Relaxed surfaces of Pt2Au3Ag (Cmcm)

Miller indices refer to the conventional cell with roughly a = 2.8 Å, b = 14.9 Å, c = 9.4 Å. A slab's termination, or an adsorbate's site, needn't be the most stable one. Unless it was free, the lattice is the bulk crystal's, which may come from another functional.

A (001) slab (2 Ag, 6 Au and 4 Pt atoms), relaxed in r2SCAN with the first 6 atoms held:
12
Lattice="2.8413 0 0 1.4207 7.4035 0 0 0 21.5695" pbc="T T F"
Au 2.841 4.939 5.935
Au 1.421 2.386 6
Pt 1.421 7.358 6.019
Ag 1.421 0.839 8.366
Pt 2.841 3.331 8.366
Au 1.421 5.781 8.366
Au 1.421 2.412 10.666
Au 2.841 4.946 10.757
Pt 1.421 7.377 10.792
Pt 1.421 4.016 13.016
Au 2.841 1.616 13.122
Ag 2.841 6.483 13.184

A (001) slab (2 Ag, 6 Au and 4 Pt atoms), relaxed in r2SCAN with the first 6 atoms held:
12
Lattice="2.8413 0 0 1.4207 7.4035 0 0 0 21.5695" pbc="T T F"
Au 2.841 1.633 5.938
Ag 2.841 6.518 5.906
Pt 1.421 4.042 6.019
Pt 0 0 8.327
Au 2.841 4.956 8.288
Au 1.421 2.448 8.366
Ag 1.421 0.871 10.696
Pt 2.841 3.365 10.723
Au 1.421 5.812 10.67
Pt 1.421 7.372 13.037
Au 1.421 2.398 13.07
Au 2.841 4.961 13.115

A (001) slab with O added as an adsorbate (6 Ag, 18 Au, 1 O and 12 Pt atoms), relaxed in r2SCAN with the first 18 atoms held:
37
Lattice="-8.524 0 0 -4.262 -7.4035 0 0 0 21.5695" pbc="T T F"
Au -7.103 -2.465 5.935
Au -4.262 -2.465 5.935
Au -1.421 -2.465 5.935
Au -11.365 -5.018 6
Au -8.524 -5.018 6
Au -5.683 -5.018 6
Pt -8.524 -0.045 6.019
Pt -5.683 -0.045 6.019
Pt -2.841 -0.045 6.019
Ag -11.365 -6.564 8.366
Ag -8.524 -6.564 8.366
Ag -5.683 -6.564 8.366
Pt -9.945 -4.073 8.366
Pt -7.103 -4.073 8.366
Pt -4.262 -4.073 8.366
Au -8.524 -1.623 8.366
Au -5.683 -1.623 8.366
Au -2.841 -1.623 8.366
Au -11.365 -4.986 10.671
Au -8.526 -4.986 10.671
Au -5.684 -5.008 10.659
Au -9.946 -2.479 10.772
Au -7.106 -2.474 10.78
Au -4.261 -2.474 10.78
Pt -8.518 -0.046 10.783
Pt -5.684 -0.036 10.796
Pt -2.849 -0.046 10.783
Au -9.946 -5.9 13.077
Au -7.087 -5.802 13.106
Au -4.281 -5.802 13.106
Pt -5.684 -3.38 13.051
Pt -8.409 -3.343 13.123
Pt -2.958 -3.343 13.123
Ag -7.097 -0.913 13.204
Ag -4.271 -0.913 13.204
Ag -1.422 -0.896 13.158
O -9.946 -3.944 14.229

A (001) slab with O added as an adsorbate (6 Ag, 18 Au, 1 O and 12 Pt atoms), relaxed in r2SCAN with the first 18 atoms held:
37
Lattice="-8.524 0 0 -4.262 -7.4035 0 0 0 21.5695" pbc="T T F"
Au -7.103 -2.465 5.935
Au -4.262 -2.465 5.935
Au -1.421 -2.465 5.935
Au -11.365 -5.018 6
Au -8.524 -5.018 6
Au -5.683 -5.018 6
Pt -8.524 -0.045 6.019
Pt -5.683 -0.045 6.019
Pt -2.841 -0.045 6.019
Ag -11.365 -6.564 8.366
Ag -8.524 -6.564 8.366
Ag -5.683 -6.564 8.366
Pt -9.945 -4.073 8.366
Pt -7.103 -4.073 8.366
Pt -4.262 -4.073 8.366
Au -8.524 -1.623 8.366
Au -5.683 -1.623 8.366
Au -2.841 -1.623 8.366
Au -11.361 -4.983 10.68
Au -8.528 -4.983 10.68
Au -5.683 -5.018 10.666
Pt -5.683 -0.041 10.748
Au -9.945 -2.471 10.789
Au -7.102 -2.485 10.77
Au -4.263 -2.485 10.77
Pt -8.524 -0.054 10.788
Pt -2.841 -0.054 10.788
Au -9.945 -5.834 13.079
Au -7.097 -5.808 13.116
Au -4.268 -5.808 13.116
Pt -5.683 -3.399 13.059
Pt -8.397 -3.381 13.15
Pt -2.968 -3.381 13.15
Ag -7.084 -0.903 13.177
Ag -4.281 -0.903 13.177
Ag -1.421 -0.848 13.234
O -9.945 -2.99 14.299

A (001) slab with OH added as an adsorbate (6 Ag, 18 Au, 1 H, 1 O and 12 Pt atoms), relaxed in r2SCAN with the first 18 atoms held:
38
Lattice="-8.524 0 0 -4.262 -7.4035 0 0 0 21.5695" pbc="T T F"
Au -7.103 -2.465 5.935
Au -4.262 -2.465 5.935
Au -1.421 -2.465 5.935
Au -11.365 -5.018 6
Au -8.524 -5.018 6
Au -5.683 -5.018 6
Pt -8.524 -0.045 6.019
Pt -5.683 -0.045 6.019
Pt -2.841 -0.045 6.019
Ag -11.365 -6.564 8.366
Ag -8.524 -6.564 8.366
Ag -5.683 -6.564 8.366
Pt -9.945 -4.073 8.366
Pt -7.103 -4.073 8.366
Pt -4.262 -4.073 8.366
Au -8.524 -1.623 8.366
Au -5.683 -1.623 8.366
Au -2.841 -1.623 8.366
Au -11.363 -4.958 10.676
Au -8.524 -4.995 10.665
Au -5.685 -4.958 10.676
Pt -8.524 -0.022 10.737
Au -7.091 -2.461 10.795
Au -1.433 -2.461 10.795
Au -4.262 -2.448 10.78
Pt -5.693 -0.011 10.776
Pt -2.831 -0.011 10.776
Au -4.262 -5.786 13.039
Pt -8.524 -3.338 13.035
Ag -4.262 -0.785 13.131
Au -9.945 -5.73 13.152
Au -7.103 -5.73 13.152
Pt -5.779 -3.277 13.152
Pt -2.745 -3.277 13.152
Ag -7.12 -0.828 13.188
Ag -1.404 -0.828 13.188
O -4.262 -3.193 14.629
H -4.262 -4.022 15.125

A (001) slab with OH added as an adsorbate (6 Ag, 18 Au, 1 H, 1 O and 12 Pt atoms), relaxed in r2SCAN with the first 18 atoms held:
38
Lattice="-8.524 0 0 -4.262 -7.4035 0 0 0 21.5695" pbc="T T F"
Au -7.103 -2.465 5.935
Au -4.262 -2.465 5.935
Au -1.421 -2.465 5.935
Au -11.365 -5.018 6
Au -8.524 -5.018 6
Au -5.683 -5.018 6
Pt -8.524 -0.045 6.019
Pt -5.683 -0.045 6.019
Pt -2.841 -0.045 6.019
Ag -11.365 -6.564 8.366
Ag -8.524 -6.564 8.366
Ag -5.683 -6.564 8.366
Pt -9.945 -4.073 8.366
Pt -7.103 -4.073 8.366
Pt -4.262 -4.073 8.366
Au -8.524 -1.623 8.366
Au -5.683 -1.623 8.366
Au -2.841 -1.623 8.366
Au -11.365 -4.972 10.718
Au -8.526 -5.005 10.66
Au -5.68 -5.005 10.66
Au -7.103 -2.459 10.742
Au -4.258 -2.457 10.766
Au -1.424 -2.457 10.767
Pt -8.522 -0.03 10.793
Pt -5.685 -0.029 10.79
Pt -2.841 -0.04 10.802
Pt -8.486 -3.434 13.003
Pt -5.715 -3.433 13.004
Au -9.926 -5.837 13.144
Au -7.101 -5.817 13.148
Au -4.276 -5.834 13.143
Pt -2.838 -3.493 13.071
Ag -7.102 -0.95 13.183
Ag -4.324 -0.897 13.201
Ag -1.356 -0.896 13.204
O -2.827 -2.103 14.61
H -2.765 -2.532 15.471
